Relaxed surfaces of ZnMoO4 (P2/c)

Miller indices refer to the conventional cell with roughly a = 4.7 Å, b = 5.7 Å, c = 4.9 Å, beta = 90.1°. A slab's termination, or an adsorbate's site, needn't be the most stable one. Unless it was free, the lattice is the bulk crystal's, which may come from another functional.

A (010) slab with H added as an adsorbate (1 H, 8 Mo, 32 O and 8 Zn atoms, net moment 1 μB), relaxed in r2SCAN+U with the first 16 atoms held:
49
Lattice="4.6634 4.8743 0 -4.6925 4.8743 0 0 0 24.6372" pbc="T T F"
O 1.195 2.768 6.021
O 3.447 4.547 6.019
O -1.229 4.55 6.02
O 1.182 7.645 6.02
Zn -0.013 1.218 6.613
Zn -0.022 6.101 6.614
Mo -2.354 3.66 7.045
Mo 2.32 3.658 7.045
O -1.317 2.192 7.61
O -3.394 5.126 7.611
O 1.283 5.126 7.61
O -1.333 7.066 7.611
O 1.302 2.709 8.789
O -1.336 4.61 8.789
O 3.343 4.61 8.789
O 1.287 7.582 8.789
Mo -2.361 6.097 9.302
Mo 2.317 6.096 9.304
Zn -0.013 3.668 9.975
Zn -0.021 8.526 9.971
O -1.161 2.005 10.37
O -3.551 5.329 10.375
O 1.128 5.327 10.368
O -1.178 6.863 10.377
O 3.506 4.445 11.705
O 1.101 2.897 11.814
O -1.182 4.436 11.774
O 1.1 7.763 11.803
Zn 0.017 1.21 12.121
Zn -0.046 6.116 12.221
Mo 2.361 3.679 12.804
Mo -2.307 3.606 12.853
O -1.328 2.122 13.346
O -1.423 7.076 13.345
O -3.434 5.125 13.368
O 1.266 5.133 13.354
O -1.447 4.463 14.537
O 1.188 7.456 14.525
O 3.263 4.536 14.557
O 1.233 2.778 14.844
Mo 2.204 6.029 15.116
Mo -2.72 5.758 15.17
H 1.942 3.207 15.361
Zn -0.283 8.159 15.575
Zn -0.244 3.674 15.726
O -1.46 6.77 16.128
O -1.335 2.043 16.156
O -3.755 4.848 16.229
O 1.093 5.158 16.174

A (010) slab with H added as an adsorbate (1 H, 8 Mo, 32 O and 8 Zn atoms, net moment 1 μB), relaxed in r2SCAN+U with the first 16 atoms held:
49
Lattice="4.6634 4.8743 0 -4.6925 4.8743 0 0 0 24.6372" pbc="T T F"
O 1.195 2.768 6.021
O 3.447 4.547 6.019
O -1.229 4.55 6.02
O 1.182 7.645 6.02
Zn -0.013 1.218 6.613
Zn -0.022 6.101 6.614
Mo -2.354 3.66 7.045
Mo 2.32 3.658 7.045
O -1.317 2.192 7.61
O -3.394 5.126 7.611
O 1.283 5.126 7.61
O -1.333 7.066 7.611
O 1.302 2.709 8.789
O -1.336 4.61 8.789
O 3.343 4.61 8.789
O 1.287 7.582 8.789
Mo -2.361 6.098 9.301
Mo 2.306 6.094 9.303
Zn 0.003 3.644 9.984
Zn -0.056 8.548 9.973
O -1.188 2.001 10.378
O -3.534 5.321 10.374
O 1.122 5.336 10.392
O -1.178 6.855 10.401
O 1.022 2.908 11.722
O 3.611 4.439 11.722
O -1.214 4.436 11.828
O 1.11 7.748 11.803
Zn -0.003 1.234 12.146
Zn -0.083 6.112 12.141
Mo 2.3 3.718 12.755
Mo -2.379 3.628 12.864
O -1.35 2.179 13.433
O -3.364 5.154 13.445
O 1.254 5.185 13.361
O -1.427 7.035 13.395
O -1.234 4.584 14.597
O 3.29 4.65 14.619
O 1.218 7.571 14.575
O 1.288 2.817 14.78
H 1.935 3.475 15.114
Mo -2.215 6.022 15.077
Mo 2.18 6.073 15.131
Zn 0.01 8.669 15.536
Zn -0.206 3.5 15.772
O -3.411 5.243 16.139
O -1.202 7.021 16.11
O 1.068 5.159 16.158
O -1.384 2.059 16.251

A (010) slab with H added as an adsorbate (1 H, 8 Mo, 32 O and 8 Zn atoms, net moment 1 μB), relaxed in r2SCAN+U with the first 16 atoms held:
49
Lattice="4.6634 4.8743 0 -4.6925 4.8743 0 0 0 24.6372" pbc="T T F"
O 1.195 2.768 6.021
O 3.447 4.547 6.019
O -1.229 4.55 6.02
O 1.182 7.645 6.02
Zn -0.013 1.218 6.613
Zn -0.022 6.101 6.614
Mo -2.354 3.66 7.045
Mo 2.32 3.658 7.045
O -1.317 2.192 7.61
O -3.394 5.126 7.611
O 1.283 5.126 7.61
O -1.333 7.066 7.611
O 1.302 2.709 8.789
O -1.336 4.61 8.789
O 3.343 4.61 8.789
O 1.287 7.582 8.789
Mo -2.372 6.099 9.3
Mo 2.309 6.091 9.298
Zn -0.056 3.661 9.963
Zn 0.008 8.522 10.015
O -1.173 1.975 10.397
O 1.125 5.318 10.366
O -3.557 5.352 10.385
O -1.197 6.873 10.382
O 1.059 2.88 11.732
O 1.034 7.83 11.746
O -1.125 4.435 11.769
O 3.443 4.439 11.816
Zn -0.113 1.232 12.141
Zn -0.019 6.173 12.112
Mo 2.203 3.673 12.795
Mo -2.412 3.831 12.847
O -1.401 2.108 13.432
O -3.513 5.244 13.42
O 1.276 5.158 13.375
O -1.424 7.077 13.362
O -1.311 4.768 14.536
O 1.329 2.846 14.622
O 1.186 7.717 14.562
O 3.314 4.602 14.771
Mo -2.266 6.238 15.116
Mo 2.331 6.406 15.064
H 2.656 4.024 15.205
Zn 0.026 3.877 15.561
Zn 0.146 8.794 15.707
O 1.25 5.394 16.079
O -1.155 7.136 16.144
O -1.234 2.365 16.162
O -3.389 5.384 16.221

A (010) slab with H added as an adsorbate (1 H, 8 Mo, 32 O and 8 Zn atoms, net moment 1 μB), relaxed in r2SCAN+U with the first 16 atoms held:
49
Lattice="4.6634 4.8743 0 -4.6925 4.8743 0 0 0 24.6372" pbc="T T F"
O 1.195 2.768 6.021
O 3.447 4.547 6.019
O -1.229 4.55 6.02
O 1.182 7.645 6.02
Zn -0.013 1.218 6.613
Zn -0.022 6.101 6.614
Mo -2.354 3.66 7.045
Mo 2.32 3.658 7.045
O -1.317 2.192 7.61
O -3.394 5.126 7.611
O 1.283 5.126 7.61
O -1.333 7.066 7.611
O 1.302 2.709 8.789
O -1.336 4.61 8.789
O 3.343 4.61 8.789
O 1.287 7.582 8.789
Mo -2.362 6.096 9.301
Mo 2.314 6.096 9.302
Zn -0.008 3.665 9.971
Zn -0.035 8.527 9.984
O -1.16 1.995 10.372
O -3.558 5.326 10.369
O 1.127 5.336 10.374
O -1.177 6.864 10.37
O -1.159 4.444 11.743
O 1.113 2.88 11.768
O 3.487 4.415 11.79
O 1.122 7.79 11.779
Zn -0.013 1.182 12.094
Zn -0.014 6.129 12.194
Mo -2.285 3.625 12.828
Mo 2.294 3.63 12.862
O -1.308 2.149 13.319
O -3.407 5.156 13.345
O 1.283 5.159 13.36
O -1.348 7.05 13.361
O -1.363 4.537 14.492
O 1.257 7.543 14.5
O 1.347 2.788 14.577
O 3.325 4.65 14.554
Mo -2.607 5.919 15.012
Mo 2.264 6.083 15.097
Zn -0.044 3.635 15.501
Zn -0.164 8.391 15.471
O -1.266 2.107 16.107
O -3.634 5.09 16.135
O 1.089 5.268 16.158
O -1.211 6.892 16.209
H -0.518 6.262 16.474

A (010) slab (8 Mo, 32 O and 8 Zn atoms), relaxed in r2SCAN+U with the first 16 atoms held:
48
Lattice="4.6634 4.8743 0 -4.6925 4.8743 0 0 0 24.6372" pbc="T T F"
O 1.195 2.768 6.021
O 3.447 4.547 6.019
O -1.229 4.55 6.02
O 1.182 7.645 6.02
Zn -0.013 1.218 6.613
Zn -0.022 6.101 6.614
Mo -2.354 3.66 7.045
Mo 2.32 3.658 7.045
O -1.317 2.192 7.61
O -3.394 5.126 7.611
O 1.283 5.126 7.61
O -1.333 7.066 7.611
O 1.302 2.709 8.789
O -1.336 4.61 8.789
O 3.343 4.61 8.789
O 1.287 7.582 8.789
Mo -2.365 6.096 9.303
Mo 2.313 6.096 9.303
Zn -0.019 3.658 9.97
Zn -0.033 8.533 9.969
O -1.162 1.99 10.374
O -3.554 5.327 10.371
O 1.123 5.328 10.371
O -1.175 6.863 10.374
O 1.127 2.895 11.76
O -1.173 4.431 11.765
O 3.505 4.431 11.764
O 1.112 7.772 11.763
Zn -0.015 1.226 12.166
Zn -0.03 6.102 12.163
Mo -2.361 3.663 12.833
Mo 2.316 3.663 12.832
O -1.337 2.176 13.349
O -3.391 5.149 13.346
O 1.286 5.149 13.346
O -1.351 7.051 13.347
O 1.278 2.688 14.523
O -1.336 4.63 14.527
O 3.344 4.632 14.524
O 1.266 7.564 14.527
Mo -2.376 6.097 15.091
Mo 2.305 6.098 15.091
Zn -0.026 3.662 15.524
Zn -0.044 8.532 15.522
O -1.23 2.112 16.115
O -3.501 5.206 16.114
O 1.181 5.206 16.117
O -1.25 6.987 16.118
